Relaxed structures: R-3m PtCoO2(0001) on P63/mmc Pr(0001)

7 cells of PtCoO2(0001) on 4 of Pr(0001), with [5-4-10] along [11-20]; the film is strained by +0.1% and +0.1% in the plane and +0.2% along its normal. The learned potential PET-MAD placed the film on the substrate, for up to three pairs of terminations. DFT then relaxed up to 6 Å on each side of the interface, with the rest of the substrate held and the rest of the film rigid, and the same atoms of each slab alone.

The interface (14 Co, 28 O, 16 Pr and 14 Pt atoms), relaxed in r2SCAN+rVV10:
72
Lattice="7.4543 0 0 -3.7272 6.4556 0 0 0 34.56" pbc="T T F"
Pr 0.005 2.146 6.769
Pr 3.732 2.146 6.769
Pr -1.859 5.374 6.769
Pr 1.869 5.374 6.769
Pr -1.854 3.219 9.555
Pr 1.873 3.219 9.555
Pr -3.718 6.447 9.555
Pr 0.01 6.447 9.555
Pr 3.918 2.15 12.533
Pr 2.086 5.308 12.528
Pr -1.631 5.358 12.508
Pr 0.163 2.09 12.584
Pr 3.032 3.744 15.763
Pr 1.19 0.513 15.904
Pr 4.923 0.529 15.877
Pr -0.683 3.757 15.898
Pt 2.963 1.037 18.042
Pt 5.377 2.29 18.045
Pt 0.649 2.488 18.041
Pt -1.965 5.03 18.042
Pt 0.76 5.219 18.038
Pt 6.889 0.029 18.052
Pt 3.069 3.758 18.337
O 7.298 0.061 20.318
O 2.549 0.987 20.313
O 5.205 1.932 20.32
O 0.418 2.808 20.314
O -1.737 4.689 20.312
O 0.926 5.582 20.315
O 3.065 3.754 20.427
Co 4.131 0.678 21.265
Co -0.662 1.601 21.276
Co 1.996 2.509 21.301
Co 4.677 3.45 21.303
Co -0.131 4.365 21.265
Co 2.521 5.301 21.303
Co -2.262 6.214 21.264
O -0.664 5.904 22.245
O 5.72 0.383 22.255
O 0.932 1.282 22.255
O 3.607 2.206 22.263
O -1.183 3.139 22.255
O 1.453 4.056 22.262
O 4.132 4.996 22.263
Pt 5.73 0.371 24.256
Pt 0.938 1.293 24.256
Pt 3.601 2.215 24.256
Pt -1.192 3.138 24.256
Pt 1.471 4.06 24.256
Pt 4.133 4.982 24.256
Pt -0.659 5.904 24.256
O 5.734 0.374 26.227
O 0.942 1.296 26.227
O 3.604 2.218 26.227
O -1.188 3.14 26.227
O 1.474 4.063 26.227
O 4.136 4.985 26.227
O -0.656 5.907 26.227
Co 7.331 0.067 27.223
Co 2.539 0.989 27.223
Co 5.201 1.911 27.223
Co 0.409 2.833 27.223
Co 3.071 3.756 27.223
Co -1.721 4.678 27.223
Co 0.942 5.6 27.223
O 4.137 0.682 28.093
O -0.655 1.604 28.093
O 2.007 2.526 28.093
O 4.669 3.448 28.093
O -0.123 4.371 28.093
O 2.539 5.293 28.093
O -2.253 6.215 28.093

The strained slab of R-3m PtCoO2(0001) alone (14 Co, 28 O and 14 Pt atoms), relaxed in r2SCAN+rVV10:
56
Lattice="7.4543 0 0 -3.7272 6.4556 0 0 0 23.04" pbc="T T F"
Pt 2.6 0.899 6.617
Pt 5.262 1.822 6.617
Pt 0.47 2.744 6.617
Pt 3.132 3.666 6.617
Pt -1.66 4.588 6.617
Pt 1.002 5.511 6.617
Pt 3.665 6.433 6.617
O 2.599 0.894 8.667
O 5.261 1.816 8.667
O 0.469 2.738 8.667
O 3.131 3.66 8.667
O -1.661 4.582 8.667
O 1.002 5.505 8.667
O 3.664 6.427 8.667
Co 4.196 0.586 9.629
Co -0.596 1.508 9.629
Co 2.067 2.431 9.629
Co 4.729 3.353 9.629
Co -0.063 4.275 9.629
Co 2.599 5.197 9.629
Co -2.193 6.12 9.629
O 5.794 0.279 10.602
O 1.002 1.201 10.602
O 3.664 2.123 10.602
O -1.128 3.045 10.602
O 1.534 3.967 10.602
O 4.197 4.89 10.602
O -0.596 5.812 10.602
Pt 5.795 0.282 12.606
Pt 1.003 1.204 12.606
Pt 3.666 2.126 12.606
Pt -1.126 3.048 12.606
Pt 1.536 3.971 12.606
Pt 4.198 4.893 12.606
Pt -0.594 5.815 12.606
O 5.799 0.285 14.576
O 1.007 1.207 14.576
O 3.669 2.129 14.576
O -1.123 3.051 14.576
O 1.539 3.974 14.576
O 4.202 4.896 14.576
O -0.591 5.818 14.576
Co 2.604 0.9 15.573
Co 5.266 1.822 15.573
Co 0.474 2.744 15.573
Co 3.136 3.666 15.573
Co -1.656 4.589 15.573
Co 1.007 5.511 15.573
Co 3.669 6.433 15.573
O 4.202 0.593 16.443
O -0.59 1.515 16.443
O 2.072 2.437 16.443
O 4.734 3.359 16.443
O -0.058 4.282 16.443
O 2.604 5.204 16.443
O -2.188 6.126 16.443

The interface (14 Co, 28 O, 16 Pr and 14 Pt atoms), relaxed in r2SCAN+rVV10:
72
Lattice="7.4543 0 0 -3.7272 6.4556 0 0 0 33.6" pbc="T T F"
Pr 0.005 2.146 6.587
Pr 3.732 2.146 6.587
Pr -1.859 5.374 6.587
Pr 1.869 5.374 6.587
Pr -1.854 3.219 9.373
Pr 1.873 3.219 9.373
Pr -3.718 6.447 9.373
Pr 0.01 6.447 9.373
Pr -0.028 2.146 12.34
Pr -1.838 5.301 12.45
Pr 3.621 2.169 12.458
Pr 1.915 5.455 12.463
Pr 1.806 0.873 15.412
Pr 5.394 1.238 15.379
Pr 0.193 4.372 15.379
Pr 3.704 4.337 15.555
O 3.672 0.071 17.297
O 1.528 1.935 17.443
O 4.228 2.818 17.371
O -0.6 3.741 17.447
O 2.056 4.669 17.356
O -2.715 5.627 17.362
O 6.357 0.993 17.451
Co 2.082 0.38 18.415
Co 4.736 1.294 18.415
Co -0.056 2.224 18.44
Co 2.605 3.143 18.408
Co -2.182 4.066 18.411
Co 0.473 4.993 18.409
Co 3.14 5.912 18.409
O 0.486 0.673 19.377
O 3.139 1.604 19.368
O 5.787 2.53 19.381
O 1.018 3.465 19.378
O 3.672 4.371 19.355
O -1.115 5.301 19.366
O 1.538 6.218 19.364
Pt 0.478 0.681 21.37
Pt 3.137 1.606 21.367
Pt 5.796 2.531 21.371
Pt 1.013 3.457 21.37
Pt 3.671 4.375 21.362
Pt -1.118 5.297 21.366
Pt 1.542 6.221 21.366
O 0.476 0.687 23.357
O 3.138 1.609 23.357
O 5.8 2.532 23.357
O 1.008 3.454 23.357
O 3.67 4.376 23.357
O -1.122 5.298 23.357
O 1.54 6.221 23.357
Co 3.671 0.073 24.317
Co 6.333 0.995 24.317
Co 1.541 1.917 24.317
Co 4.203 2.839 24.317
Co -0.589 3.761 24.317
Co 2.073 4.684 24.317
Co -2.719 5.606 24.317
O 2.072 0.38 25.252
O 4.735 1.302 25.252
O -0.057 2.225 25.252
O 2.605 3.147 25.252
O -2.187 4.069 25.252
O 0.475 4.991 25.252
O 3.137 5.914 25.252
Pt 2.055 0.392 27.358
Pt 4.718 1.315 27.358
Pt -0.074 2.237 27.358
Pt 2.588 3.159 27.358
Pt -2.204 4.081 27.358
Pt 0.458 5.003 27.358
Pt 3.12 5.926 27.358

The strained slab of R-3m PtCoO2(0001) alone (14 Co, 28 O and 14 Pt atoms), relaxed in r2SCAN+rVV10:
56
Lattice="7.4543 0 0 -3.7272 6.4556 0 0 0 23.04" pbc="T T F"
O 4.427 0.843 6.573
O -0.364 1.766 6.573
O 2.298 2.688 6.573
O 4.96 3.61 6.573
O 0.168 4.533 6.573
O 2.83 5.455 6.573
O -1.962 6.377 6.572
Co 0.168 0.229 7.455
Co 2.83 1.151 7.455
Co 5.493 2.073 7.455
Co 0.7 2.995 7.455
Co 3.363 3.917 7.455
Co -1.429 4.84 7.455
Co 1.233 5.762 7.455
O 6.025 0.536 8.457
O 1.233 1.459 8.457
O 3.895 2.38 8.457
O -0.897 3.303 8.457
O 1.765 4.225 8.457
O 4.427 5.147 8.457
O -0.364 6.069 8.457
Pt 6.024 0.536 10.437
Pt 1.232 1.459 10.437
Pt 3.894 2.381 10.437
Pt -0.898 3.303 10.437
Pt 1.765 4.225 10.437
Pt 4.427 5.148 10.437
Pt -0.365 6.07 10.437
O 6.024 0.537 12.441
O 1.231 1.459 12.441
O 3.894 2.381 12.441
O -0.898 3.303 12.441
O 1.764 4.226 12.441
O 4.426 5.148 12.441
O -0.366 6.07 12.441
Co 4.426 0.844 13.402
Co -0.366 1.766 13.402
Co 2.297 2.689 13.402
Co 4.959 3.611 13.402
Co 0.167 4.533 13.402
Co 2.829 5.455 13.402
Co -1.963 6.378 13.402
O 0.166 0.23 14.337
O 2.828 1.152 14.337
O 5.49 2.074 14.337
O 0.698 2.996 14.337
O 3.361 3.919 14.337
O -1.431 4.841 14.337
O 1.231 5.763 14.337
Pt 0.149 0.242 16.443
Pt 2.811 1.164 16.443
Pt 5.474 2.086 16.443
Pt 0.682 3.009 16.443
Pt 3.344 3.931 16.443
Pt -1.448 4.853 16.443
Pt 1.214 5.775 16.443
